Relaxed surfaces of TaO2 (P42/mnm)

Miller indices refer to the conventional cell with roughly a = 5.0 Å, c = 2.9 Å. A slab's termination, or an adsorbate's site, needn't be the most stable one. Unless it was free, the lattice is the bulk crystal's, which may come from another functional.

A (100) slab with N added as an adsorbate (NO32Ta16), relaxed in RPBE with the first 24 atoms held:
49
Lattice="5.7969 5.0222 0 -5.7969 5.0222 0 0 0 24.5728" pbc="T T F"
O -4.348 4.435 6.125
O -1.449 4.435 6.125
O 1.449 4.435 6.125
O 4.348 4.435 6.125
Ta -2.898 4.89 7.347
Ta 0 4.89 7.347
Ta 2.898 4.89 7.347
Ta 0 9.912 7.347
O -4.348 6.156 8.068
O -1.449 6.156 8.068
O 1.449 6.156 8.068
O 4.348 6.156 8.068
O -2.898 3.534 8.675
O 0 3.534 8.675
O 2.898 3.534 8.675
O 0 8.556 8.675
Ta -1.449 2.359 9.801
Ta 1.449 2.359 9.801
Ta -1.449 7.381 9.801
Ta 1.449 7.381 9.801
O 0 1.189 10.79
O -2.898 6.211 10.79
O 0 6.211 10.79
O 2.898 6.211 10.79
O 1.45 8.743 11.146
O 1.45 3.67 11.24
O -1.43 3.733 11.27
O 4.319 3.748 11.259
Ta 0.127 4.842 12.298
Ta -3.03 4.855 12.299
Ta 2.778 4.861 12.295
Ta 0.138 9.908 12.293
O 4.306 5.987 13.309
O 1.426 6.208 13.329
O -1.415 5.944 13.381
O -4.321 6.093 13.421
O -0.285 8.615 13.786
O -2.611 3.608 13.865
O 0.062 3.524 13.99
O 2.871 3.51 13.961
Ta 1.445 7.735 14.414
Ta -1.457 7.298 14.697
Ta -1.483 2.209 14.794
Ta 1.383 2.347 14.915
N -0.001 1.081 15.634
O 2.744 6.967 15.793
O 0.071 7.157 15.796
O -2.852 6.874 15.962
O -0.085 2.449 16.367
